Relaxed surfaces of Ba2MgSrTa2O9 (P3m1)

Miller indices refer to the conventional cell with roughly a = 5.7 Å, c = 7.1 Å. A slab's termination, or an adsorbate's site, needn't be the most stable one. Unless it was free, the lattice is the bulk crystal's, which may come from another functional.

A (01-12) slab (8 Ba, 4 Mg, 36 O, 4 Sr and 8 Ta atoms), relaxed in r2SCAN with the first 22 atoms held:
60
Lattice="5.748 0 0 0 12.1903 0 0 0 27.2903" pbc="T T F"
O 1.399 7.488 11.687
O 4.349 7.488 11.687
Mg 2.874 6.094 12.184
Ba 0 12.179 12.199
O 2.874 12.164 12.198
O 1.389 4.695 12.678
O 4.359 4.695 12.678
Ta 0 3.431 13.077
O 0 9.467 13.085
Sr 2.874 9.468 13.159
O 1.426 2.021 13.645
O 4.322 2.021 13.645
Ba 0 6.784 14.083
Ta 2.874 0.624 14.175
O 2.874 6.795 14.162
O 1.475 11.553 14.559
O 4.273 11.553 14.559
O 0 4.039 15.071
Ba 2.874 4.054 15.071
Mg 0 10.159 15.057
O 1.485 8.76 15.551
O 4.263 8.76 15.551
O 2.888 5.981 7.459
O 2.874 10.645 8.456
Ba 0.002 10.76 8.452
Ta 2.877 4.552 8.576
O 1.376 3.476 8.775
O 4.426 3.564 8.864
Ba 2.874 8.055 9.243
O 0 8.271 9.34
Mg 0.007 2.106 9.405
O 4.315 0.604 9.748
O 1.424 0.588 9.757
Ta 2.875 11.545 10.11
O 2.811 5.453 10.219
Sr 0.017 5.437 10.469
O 1.45 10.184 10.788
O 4.306 10.192 10.785
Ba 2.876 2.598 11.231
O 0.013 2.729 11.296
Ta 0.003 8.756 11.262
Sr 0.006 1.506 15.942
O 2.88 1.352 15.951
Ta 2.879 7.499 15.976
O 4.285 6.02 16.457
O 1.424 6.059 16.491
Ba 2.854 10.81 16.927
O 5.69 10.896 17.017
Ta 0.011 4.694 17.156
O 4.336 3.422 17.47
O 1.494 3.516 17.519
Mg 2.876 1.996 17.841
O 2.889 7.911 17.92
Ba 0.014 8.195 18.06
O 1.427 0.695 18.37
O 4.149 0.573 18.535
Sr 2.93 5.477 18.543
Ta 5.718 11.788 18.668
O 5.647 5.615 18.786
O 0.092 10.327 19.749

A (11-20) slab (8 Ba, 4 Mg, 36 O, 4 Sr and 8 Ta atoms), relaxed in r2SCAN:
60
Lattice="7.0346 0 0 0 9.9558 0 0 0 27.3175" pbc="T T F"
O 4.806 5.754 8.04
O 2.445 4.028 8.132
O 0.141 7.596 8.277
Ba 2.376 6.571 8.889
Ta 5.768 6.758 9.214
O 2.116 1.524 9.264
O 4.612 8.346 9.273
O 0.067 4.862 9.417
Ba 6.971 9.898 9.377
Ta 1.385 3.366 9.456
Sr 4.702 3.721 9.494
Mg 3.426 0.006 9.629
O 6.903 2.431 10.592
O 2.167 8.992 10.702
O 4.694 0.889 10.764
O 4.73 5.868 10.767
O 2.395 3.973 10.873
O 6.835 7.524 10.999
O 7.019 0.035 12.209
Ta 5.793 1.681 12.178
O 4.769 3.31 12.225
Ba 6.988 5.014 12.217
O 2.256 6.649 12.221
Sr 4.646 8.133 12.214
Ta 1.205 8.245 12.194
Ba 2.359 1.625 12.303
Mg 3.546 4.999 12.27
O 0.032 2.527 13.538
O 2.351 9.101 13.521
O 4.727 0.914 13.588
O 4.727 5.892 13.729
O 2.351 4.123 13.796
O 0.032 7.505 13.779
Mg 3.546 0.021 15.047
Ba 2.359 6.603 15.015
Ba 6.988 0.036 15.101
O 2.256 1.671 15.097
Sr 4.646 3.155 15.104
Ta 1.205 3.267 15.124
O 7.019 5.012 15.108
Ta 5.793 6.659 15.139
O 4.769 8.288 15.093
O 6.835 2.546 16.318
O 2.395 8.951 16.444
O 4.73 0.89 16.551
O 2.167 4.014 16.615
O 4.694 5.867 16.553
O 6.903 7.409 16.726
Mg 3.426 4.984 17.688
Sr 4.702 8.699 17.824
Ba 6.971 4.92 17.941
Ta 1.385 8.344 17.862
O 0.067 9.84 17.9
O 4.612 3.368 18.044
Ta 5.768 1.78 18.103
O 2.116 6.502 18.054
Ba 2.376 1.593 18.428
O 0.141 2.619 19.04
O 2.445 9.006 19.185
O 4.806 0.776 19.277

A (01-12) slab (8 Ba, 4 Mg, 36 O, 4 Sr and 8 Ta atoms), relaxed in r2SCAN with the first 25 atoms held:
60
Lattice="5.748 0 0 0 12.1903 0 0 0 27.767" pbc="T T F"
Mg 0 10.159 11.747
O 0 4.039 11.761
Ba 2.874 4.054 11.761
O 1.485 8.76 12.241
O 4.263 8.76 12.241
O 2.874 1.342 12.647
Ta 2.874 7.497 12.639
Sr 0 1.344 12.721
O 1.448 6.087 13.208
O 4.3 6.087 13.208
Ba 2.874 10.849 13.645
Ta 0 4.689 13.737
O 0 10.86 13.725
O 1.399 3.428 14.122
O 4.349 3.428 14.122
Mg 2.874 2.034 14.619
Ba 0 8.119 14.634
O 2.874 8.104 14.633
O 1.389 0.636 15.113
O 4.359 0.636 15.113
O 0 5.407 15.52
Ta 0 11.562 15.512
Sr 2.874 5.409 15.594
O 1.426 10.152 16.08
O 4.322 10.152 16.08
Ba 2.874 2.482 8.005
O 0 2.439 8.06
O 2.874 0.095 8.885
Ba 0 11.902 8.977
O 1.405 4.64 9.227
O 4.343 4.64 9.227
Mg 2.874 5.788 9.179
Ta 0 3.367 9.714
O 0 9.434 9.751
Sr 2.874 9.631 10.163
O 1.451 2.071 10.338
O 4.297 2.071 10.338
O 2.874 6.983 10.633
Ba 0 6.981 10.763
Ta 2.874 0.649 10.863
O 1.47 11.562 11.202
O 4.278 11.562 11.202
O 2.874 2.755 16.523
Ba 0 2.78 16.608
Ta 2.874 8.684 16.786
O 1.421 7.472 16.952
O 4.327 7.472 16.952
Mg 0 6.036 17.426
O 0 0.099 17.472
Ba 2.874 12.114 17.723
O 1.504 4.724 17.882
O 4.244 4.724 17.882
Ta 2.874 3.444 18.247
O 2.874 9.467 18.426
Sr 0 9.765 18.624
O 1.45 2.169 18.932
O 4.298 2.169 18.932
Ta 0 0.707 19.319
O 1.3 11.685 19.765
O 4.448 11.685 19.765

A (11-21) slab (8 Ba, 4 Mg, 36 O, 4 Sr and 8 Ta atoms), relaxed in r2SCAN with the first 22 atoms held:
60
Lattice="9.0843 0 0 3.6289 8.328 0 0 0 27.2786" pbc="T T F"
O 8.111 1.411 11.847
Ba 5.458 5.559 11.869
Mg 0.903 0.592 12.305
O 5.425 0.586 12.285
O 2.691 4.746 12.305
Sr 9.061 3.952 12.74
O 6.403 8.109 12.763
O 6.352 3.137 13.133
O 3.595 7.281 13.221
Ta 8.095 7.286 13.157
Ba 3.613 2.367 13.628
O 9.97 6.516 13.625
O 0.907 1.613 14.128
Ta 2.778 5.787 14.108
O 7.288 5.792 14.058
Ba 7.277 0.8 14.529
O 4.474 4.98 14.507
O 10.873 4.154 14.945
Mg 6.351 4.16 14.965
O 8.138 8.314 14.965
O 8.221 3.349 15.423
Sr 5.424 7.52 15.401
O 12.351 7.616 8.157
O 2.3 0.1 8.264
Ba 5.274 3.369 8.417
O 6.369 5.699 8.776
O 2.819 2.83 8.872
Ta 4.877 7.048 8.851
Ba 9.327 1.854 9.095
O 6.122 1.197 9.717
O 3.771 5.323 9.726
Mg 8.04 5.264 9.814
O 9.972 4.662 9.995
Sr 3.6 0.664 10.282
O 7.269 3.623 10.444
Ta 2.614 3.865 10.429
O 4.71 7.831 10.566
Ba 10.939 7.235 10.696
O 4.508 2.998 11.021
O 1.772 2.291 11.326
Ta 6.403 2.176 11.417
O 8.137 6.439 11.379
O 5.51 2.464 15.88
Ta 9.944 2.531 15.904
O 11.785 6.646 15.863
Ba 9.076 5.93 16.234
O 2.776 1.778 16.308
O 9.095 1.027 16.756
O 6.204 5.237 16.788
Ta 4.648 1.08 16.905
O 6.322 0.104 17.26
Ba 3.396 4.203 17.366
Mg 11.856 7.802 17.442
O 9.922 3.688 17.471
O 7.186 7.711 17.679
Sr 7.226 2.994 17.899
Ta 6.105 6.304 18.313
O 4.763 2.176 18.374
O 4.26 6.718 18.357
O 6.799 5.087 19.447

A (10-10) slab (12 Ba, 6 Mg, 54 O, 6 Sr and 12 Ta atoms), relaxed in r2SCAN with the first 36 atoms held:
90
Lattice="7.0346 0 0 0 11.496 0 0 0 30.7462" pbc="T T F"
Mg 3.515 0 12.89
Ba 7.014 0 12.89
O 7.006 2.874 12.878
Mg 3.515 5.748 12.89
Ba 7.014 5.748 12.89
O 7.006 8.622 12.878
O 4.725 1.475 13.742
O 4.725 4.273 13.742
O 4.725 7.223 13.742
O 4.725 10.021 13.742
Ba 2.362 2.874 14.55
Ta 5.767 2.874 14.55
Ba 2.362 8.622 14.55
Ta 5.767 8.622 14.55
O 2.304 0 14.605
O 2.304 5.748 14.605
O 7.006 1.426 15.386
O 7.006 4.322 15.386
O 7.006 7.174 15.386
O 7.006 10.07 15.386
Ta 1.249 0 16.209
Sr 4.666 0 16.209
O 4.725 2.874 16.165
Ta 1.249 5.748 16.209
Sr 4.666 5.748 16.209
O 4.725 8.622 16.165
O 2.304 1.389 17.011
O 2.304 4.359 17.011
O 2.304 7.137 17.011
O 2.304 10.107 17.011
O 7.006 0 17.856
Mg 3.515 2.874 17.868
Ba 7.014 2.874 17.868
O 7.006 5.748 17.856
Mg 3.515 8.622 17.868
Ba 7.014 8.622 17.868
Ba 6.954 8.727 7.951
O 6.895 6.163 8.093
O 0.209 11.295 8.165
Mg 3.845 2.98 8.39
O 4.525 4.719 8.574
O 4.715 1.378 8.743
O 4.881 9.979 8.941
Ta 5.889 0.015 9.457
O 2.077 8.536 9.512
Ba 2.473 11.342 9.511
O 2.334 2.904 9.562
Ta 5.911 5.606 9.58
Ba 2.317 5.816 9.622
O 6.924 4.286 10.424
O 6.801 7.278 10.445
O 7.026 1.47 10.504
O 7.03 10.091 10.565
O 4.591 6.02 10.972
O 4.773 0.078 11.215
Ta 1.282 2.796 11.173
Ta 1.204 8.635 11.213
Sr 4.734 8.762 11.289
Sr 4.772 2.576 11.41
O 2.354 1.488 12.013
O 2.256 4.27 11.988
O 2.2 7.181 12.013
O 2.378 9.966 11.982
O 4.789 4.308 18.699
O 4.685 7.127 18.743
O 4.695 10.097 18.711
O 4.746 1.402 18.78
Ba 2.307 11.364 19.437
Ta 5.808 5.762 19.527
Ba 2.346 5.849 19.56
Ta 5.758 11.401 19.578
O 2.291 8.666 19.657
O 2.406 3.08 19.778
O 6.992 7.176 20.233
O 7.025 10.085 20.242
O 0.11 4.314 20.313
O 7.022 1.437 20.421
Sr 4.625 2.913 20.89
Sr 4.548 8.51 21.102
Ta 1.081 2.735 21.217
O 4.828 5.612 21.177
O 4.679 11.446 21.174
Ta 1.124 8.649 21.378
O 2.036 7.129 21.998
O 2.558 1.803 22.082
O 2.312 9.971 22.129
Mg 3.231 0.077 22.423
O 6.639 8.479 22.501
O 0.284 3.357 22.761
Ba 6.912 5.892 22.833
